Relaxed structures from a DFT study of these cases:
- a 2-atom Ti cluster on Mo(110)
- a single Ti adatom on Mo(110)
- a 3-atom Ti cluster on Mo(110)
- a 4-atom Ti cluster on Mo(110)
- a 5-atom Ti cluster on Mo(110)
- a 6-atom Ti cluster on Mo(110)

They can include metastable forms and reference structures, such as a clean host or a free molecule. Learned potentials proposed many of the starting structures, and made any amorphous part.

A slab (Mo96Ti6), relaxed in RPBE with the first 48 atoms held:
102
Lattice="10.9981 -7.7769 0 7.3321 10.3691 0 0 0 25.4533" pbc="T T F"
Mo 7.332 -5.185 2.02
Mo 10.081 -5.185 2.02
Mo 3.667 -2.592 2.02
Mo 6.416 -2.592 2.02
Mo 9.165 -2.592 2.02
Mo 11.915 -2.592 2.02
Mo 0 0 2.02
Mo 2.749 0 2.02
Mo 5.499 0 2.02
Mo 8.248 0 2.02
Mo 10.998 0 2.02
Mo 13.748 0 2.02
Mo 1.833 2.592 2.02
Mo 4.583 2.592 2.02
Mo 7.332 2.592 2.02
Mo 10.081 2.592 2.02
Mo 12.832 2.592 2.02
Mo 15.581 2.592 2.02
Mo 3.667 5.185 2.02
Mo 6.416 5.185 2.02
Mo 9.165 5.185 2.02
Mo 11.915 5.185 2.02
Mo 5.499 7.777 2.02
Mo 8.248 7.777 2.02
Mo 9.165 -6.481 4.265
Mo 5.499 -3.889 4.265
Mo 8.248 -3.889 4.265
Mo 10.998 -3.889 4.265
Mo 1.833 -1.296 4.265
Mo 4.583 -1.296 4.265
Mo 7.332 -1.296 4.265
Mo 10.081 -1.296 4.265
Mo 12.832 -1.296 4.265
Mo 0.916 1.296 4.265
Mo 3.667 1.296 4.265
Mo 6.416 1.296 4.265
Mo 9.165 1.296 4.265
Mo 11.915 1.296 4.265
Mo 14.664 1.296 4.265
Mo 2.749 3.889 4.265
Mo 5.499 3.889 4.265
Mo 8.248 3.889 4.265
Mo 10.998 3.889 4.265
Mo 13.748 3.889 4.265
Mo 4.583 6.48 4.265
Mo 7.332 6.48 4.265
Mo 10.081 6.48 4.265
Mo 6.416 9.073 4.265
Mo 7.338 -5.177 6.533
Mo 10.086 -5.2 6.519
Mo 3.659 -2.587 6.52
Mo 6.4 -2.593 6.52
Mo 9.148 -2.616 6.514
Mo 11.902 -2.587 6.5
Mo 0.007 -0.005 6.52
Mo 2.752 0.004 6.507
Mo 5.485 0 6.516
Mo 8.258 -0.011 6.5
Mo 10.994 -0.006 6.502
Mo 13.751 0.002 6.49
Mo 1.838 2.579 6.515
Mo 4.587 2.598 6.521
Mo 7.314 2.598 6.51
Mo 10.083 2.596 6.489
Mo 12.837 2.601 6.499
Mo 15.598 2.6 6.515
Mo 3.678 5.17 6.51
Mo 6.417 5.186 6.516
Mo 9.167 5.196 6.519
Mo 11.916 5.203 6.515
Mo 5.509 7.782 6.519
Mo 8.248 7.776 6.512
Mo 9.195 -6.499 8.663
Mo 5.472 -3.866 8.663
Mo 8.247 -3.89 8.679
Mo 11.007 -3.916 8.665
Mo 1.837 -1.29 8.667
Mo 4.558 -1.26 8.684
Mo 7.303 -1.297 8.665
Mo 12.851 -1.309 8.699
Mo 0.958 1.285 8.684
Mo 3.677 1.312 8.684
Mo 6.412 1.306 8.733
Mo 9.147 1.311 8.699
Mo 11.921 1.304 8.731
Mo 14.689 1.309 8.734
Mo 2.76 3.888 8.733
Mo 5.5 3.89 8.704
Mo 8.222 3.915 8.71
Mo 11.002 3.917 8.734
Mo 13.756 3.9 8.673
Mo 4.617 6.465 8.71
Mo 7.331 6.479 8.688
Mo 10.054 6.492 8.686
Mo 6.435 9.051 8.687
Mo 10.063 -1.323 8.827
Ti 11.842 -2.591 10.691
Ti 8.274 -0.066 10.691
Ti 13.877 -0.12 10.741
Ti 9.926 2.674 10.742
Ti 12.829 2.589 10.757
Ti 11.116 0.167 10.908

A slab (Mo96Ti6), relaxed in PBEsol with the first 48 atoms held:
102
Lattice="10.8412 -7.6659 0 7.2275 10.2212 0 0 0 25.0901" pbc="T T F"
Mo 7.227 -5.111 1.991
Mo 9.938 -5.111 1.991
Mo 3.614 -2.555 1.991
Mo 6.324 -2.555 1.991
Mo 9.034 -2.555 1.991
Mo 11.745 -2.555 1.991
Mo 0 0 1.991
Mo 2.71 0 1.991
Mo 5.42 0 1.991
Mo 8.13 0 1.991
Mo 10.841 0 1.991
Mo 13.552 0 1.991
Mo 1.807 2.555 1.991
Mo 4.517 2.555 1.991
Mo 7.227 2.555 1.991
Mo 9.937 2.555 1.991
Mo 12.649 2.555 1.991
Mo 15.359 2.555 1.991
Mo 3.614 5.111 1.991
Mo 6.324 5.111 1.991
Mo 9.035 5.111 1.991
Mo 11.745 5.111 1.991
Mo 5.42 7.666 1.991
Mo 8.13 7.666 1.991
Mo 9.034 -6.388 4.205
Mo 5.42 -3.833 4.205
Mo 8.13 -3.833 4.205
Mo 10.841 -3.833 4.205
Mo 1.807 -1.277 4.205
Mo 4.517 -1.277 4.205
Mo 7.227 -1.278 4.205
Mo 9.938 -1.278 4.205
Mo 12.649 -1.277 4.205
Mo 0.903 1.277 4.205
Mo 3.614 1.277 4.205
Mo 6.324 1.277 4.205
Mo 9.034 1.277 4.205
Mo 11.745 1.277 4.205
Mo 14.455 1.277 4.205
Mo 2.71 3.833 4.205
Mo 5.42 3.833 4.205
Mo 8.13 3.833 4.205
Mo 10.841 3.833 4.205
Mo 13.552 3.833 4.205
Mo 4.517 6.388 4.205
Mo 7.227 6.388 4.205
Mo 9.938 6.388 4.205
Mo 6.324 8.944 4.205
Mo 7.232 -5.105 6.439
Mo 9.943 -5.124 6.426
Mo 3.608 -2.55 6.424
Mo 6.31 -2.555 6.426
Mo 9.019 -2.576 6.42
Mo 11.735 -2.551 6.404
Mo 0.007 -0.004 6.424
Mo 2.713 0.004 6.411
Mo 5.407 0.002 6.419
Mo 8.139 -0.007 6.404
Mo 10.837 -0.006 6.407
Mo 13.558 -0.001 6.395
Mo 1.813 2.543 6.419
Mo 4.521 2.561 6.425
Mo 7.207 2.563 6.414
Mo 9.935 2.561 6.394
Mo 12.653 2.562 6.404
Mo 15.374 2.56 6.421
Mo 3.628 5.094 6.413
Mo 6.326 5.113 6.418
Mo 9.034 5.122 6.423
Mo 11.744 5.127 6.42
Mo 5.432 7.669 6.423
Mo 8.13 7.665 6.416
Mo 9.066 -6.405 8.544
Mo 10.851 -3.86 8.543
Mo 5.394 -3.809 8.545
Mo 1.811 -1.271 8.545
Mo 7.198 -1.277 8.543
Mo 8.127 -3.838 8.56
Mo 12.672 -1.291 8.564
Mo 4.491 -1.244 8.562
Mo 0.944 1.265 8.562
Mo 3.623 1.29 8.562
Mo 6.314 1.288 8.609
Mo 9.014 1.295 8.564
Mo 11.75 1.285 8.594
Mo 14.482 1.289 8.604
Mo 2.723 3.827 8.609
Mo 5.421 3.833 8.582
Mo 13.558 3.843 8.551
Mo 8.098 3.864 8.585
Mo 10.843 3.862 8.604
Mo 4.558 6.367 8.585
Mo 7.23 6.392 8.567
Mo 9.912 6.403 8.564
Mo 6.346 8.924 8.564
Mo 9.92 -1.304 8.688
Ti 11.682 -2.547 10.52
Ti 8.162 -0.06 10.52
Ti 13.667 -0.11 10.565
Ti 9.794 2.626 10.565
Ti 12.643 2.55 10.584
Ti 10.952 0.156 10.716

A slab (Mo96Ti6, net moment 2.1 μB), relaxed in RPBE with the first 48 atoms held:
102
Lattice="10.9981 -7.7769 0 7.3321 10.3691 0 0 0 25.4533" pbc="T T F"
Mo 7.332 -5.185 2.02
Mo 10.081 -5.185 2.02
Mo 3.667 -2.592 2.02
Mo 6.416 -2.592 2.02
Mo 9.165 -2.592 2.02
Mo 11.915 -2.592 2.02
Mo 0 0 2.02
Mo 2.749 0 2.02
Mo 5.499 0 2.02
Mo 8.248 0 2.02
Mo 10.998 0 2.02
Mo 13.748 0 2.02
Mo 1.833 2.592 2.02
Mo 4.583 2.592 2.02
Mo 7.332 2.592 2.02
Mo 10.081 2.592 2.02
Mo 12.832 2.592 2.02
Mo 15.581 2.592 2.02
Mo 3.667 5.185 2.02
Mo 6.416 5.185 2.02
Mo 9.165 5.185 2.02
Mo 11.915 5.185 2.02
Mo 5.499 7.777 2.02
Mo 8.248 7.777 2.02
Mo 9.165 -6.481 4.265
Mo 5.499 -3.889 4.265
Mo 8.248 -3.889 4.265
Mo 10.998 -3.889 4.265
Mo 1.833 -1.296 4.265
Mo 4.583 -1.296 4.265
Mo 7.332 -1.296 4.265
Mo 10.081 -1.296 4.265
Mo 12.832 -1.296 4.265
Mo 0.916 1.296 4.265
Mo 3.667 1.296 4.265
Mo 6.416 1.296 4.265
Mo 9.165 1.296 4.265
Mo 11.915 1.296 4.265
Mo 14.664 1.296 4.265
Mo 2.749 3.889 4.265
Mo 5.499 3.889 4.265
Mo 8.248 3.889 4.265
Mo 10.998 3.889 4.265
Mo 13.748 3.889 4.265
Mo 4.583 6.48 4.265
Mo 7.332 6.48 4.265
Mo 10.081 6.48 4.265
Mo 6.416 9.073 4.265
Mo 10.081 -5.193 6.515
Mo 6.421 -2.588 6.485
Mo 9.161 -2.587 6.505
Mo 11.925 -2.592 6.515
Mo 0.004 0.003 6.515
Mo 2.745 -0.004 6.524
Mo 5.512 -0.013 6.515
Mo 8.253 -0.007 6.498
Mo 10.999 0.012 6.522
Mo 13.747 -0.006 6.522
Mo 16.494 0 6.509
Mo 1.834 2.592 6.522
Mo 4.573 2.593 6.509
Mo 7.328 2.593 6.489
Mo 10.097 2.611 6.511
Mo 12.842 2.58 6.529
Mo 15.586 2.588 6.519
Mo 3.664 5.178 6.519
Mo 6.41 5.206 6.505
Mo 9.159 5.209 6.511
Mo 11.902 5.164 6.505
Mo 14.661 5.167 6.509
Mo 8.244 7.787 6.519
Mo 10.987 7.781 6.518
Mo 12.802 6.446 8.62
Mo 9.192 -6.487 8.69
Mo 8.242 -3.91 8.731
Mo 11.006 -3.898 8.709
Mo 13.738 -3.898 8.698
Mo 1.831 -1.271 8.697
Mo 4.582 -1.303 8.736
Mo 10.089 -1.315 8.733
Mo 12.832 -1.321 8.693
Mo 0.92 1.3 8.684
Mo 3.654 1.305 8.719
Mo 6.424 1.314 8.723
Mo 11.933 1.261 8.68
Mo 14.677 1.282 8.673
Mo 17.41 1.295 8.667
Mo 9.183 1.372 8.694
Mo 5.48 3.897 8.727
Mo 8.243 3.937 8.652
Mo 11.02 3.882 8.652
Mo 13.786 3.86 8.67
Mo 4.58 6.471 8.676
Mo 7.29 6.502 8.689
Mo 10.037 6.504 8.659
Mo 7.349 -1.311 8.868
Ti 7.214 2.759 10.698
Ti 6.121 -3.084 10.752
Ti 9.178 -2.714 10.778
Ti 5.515 0.081 10.787
Ti 8.655 0.24 10.801
Ti 7.261 -1.372 12.094

A slab (Mo96Ti6), relaxed in PBEsol with the first 48 atoms held:
102
Lattice="10.8412 -7.6659 0 7.2275 10.2212 0 0 0 25.0901" pbc="T T F"
Mo 7.227 -5.111 1.991
Mo 9.938 -5.111 1.991
Mo 3.614 -2.555 1.991
Mo 6.324 -2.555 1.991
Mo 9.034 -2.555 1.991
Mo 11.745 -2.555 1.991
Mo 0 0 1.991
Mo 2.71 0 1.991
Mo 5.42 0 1.991
Mo 8.13 0 1.991
Mo 10.841 0 1.991
Mo 13.552 0 1.991
Mo 1.807 2.555 1.991
Mo 4.517 2.555 1.991
Mo 7.227 2.555 1.991
Mo 9.937 2.555 1.991
Mo 12.649 2.555 1.991
Mo 15.359 2.555 1.991
Mo 3.614 5.111 1.991
Mo 6.324 5.111 1.991
Mo 9.035 5.111 1.991
Mo 11.745 5.111 1.991
Mo 5.42 7.666 1.991
Mo 8.13 7.666 1.991
Mo 9.034 -6.388 4.205
Mo 5.42 -3.833 4.205
Mo 8.13 -3.833 4.205
Mo 10.841 -3.833 4.205
Mo 1.807 -1.277 4.205
Mo 4.517 -1.277 4.205
Mo 7.227 -1.278 4.205
Mo 9.938 -1.278 4.205
Mo 12.649 -1.277 4.205
Mo 0.903 1.277 4.205
Mo 3.614 1.277 4.205
Mo 6.324 1.277 4.205
Mo 9.034 1.277 4.205
Mo 11.745 1.277 4.205
Mo 14.455 1.277 4.205
Mo 2.71 3.833 4.205
Mo 5.42 3.833 4.205
Mo 8.13 3.833 4.205
Mo 10.841 3.833 4.205
Mo 13.552 3.833 4.205
Mo 4.517 6.388 4.205
Mo 7.227 6.388 4.205
Mo 9.938 6.388 4.205
Mo 6.324 8.944 4.205
Mo 9.939 -5.118 6.417
Mo 3.606 -2.55 6.426
Mo 6.326 -2.553 6.391
Mo 9.03 -2.551 6.408
Mo 11.756 -2.558 6.415
Mo 0.003 0.004 6.417
Mo 2.703 -0.002 6.423
Mo 5.434 -0.009 6.421
Mo 8.139 -0.007 6.401
Mo 10.843 0.009 6.429
Mo 13.552 -0.007 6.424
Mo 16.258 0.001 6.413
Mo 12.658 2.545 6.433
Mo 1.808 2.555 6.426
Mo 4.503 2.558 6.409
Mo 7.222 2.552 6.393
Mo 9.952 2.57 6.418
Mo 15.364 2.552 6.422
Mo 3.612 5.105 6.423
Mo 6.318 5.13 6.409
Mo 9.027 5.132 6.419
Mo 11.734 5.093 6.411
Mo 14.453 5.098 6.418
Mo 8.125 7.675 6.423
Mo 17.162 1.278 8.546
Mo 10.868 3.824 8.534
Mo 8.127 3.881 8.524
Mo 12.614 6.346 8.514
Mo 9.891 6.408 8.539
Mo 9.06 -6.397 8.564
Mo 8.126 -3.854 8.598
Mo 10.852 -3.844 8.582
Mo 13.542 -3.838 8.575
Mo 1.796 -1.254 8.574
Mo 4.504 -1.287 8.598
Mo 9.957 -1.292 8.591
Mo 12.658 -1.301 8.57
Mo 11.772 1.246 8.558
Mo 0.905 1.279 8.561
Mo 3.597 1.289 8.594
Mo 6.327 1.298 8.576
Mo 9.054 1.35 8.583
Mo 14.467 1.264 8.551
Mo 5.4 3.842 8.606
Mo 13.59 3.806 8.551
Mo 4.514 6.384 8.554
Mo 7.186 6.413 8.566
Mo 7.243 -1.287 8.735
Ti 7.12 2.716 10.501
Ti 6.038 -3.003 10.593
Ti 9.057 -2.64 10.59
Ti 5.41 0.092 10.593
Ti 8.545 0.251 10.642
Ti 7.143 -1.329 11.758
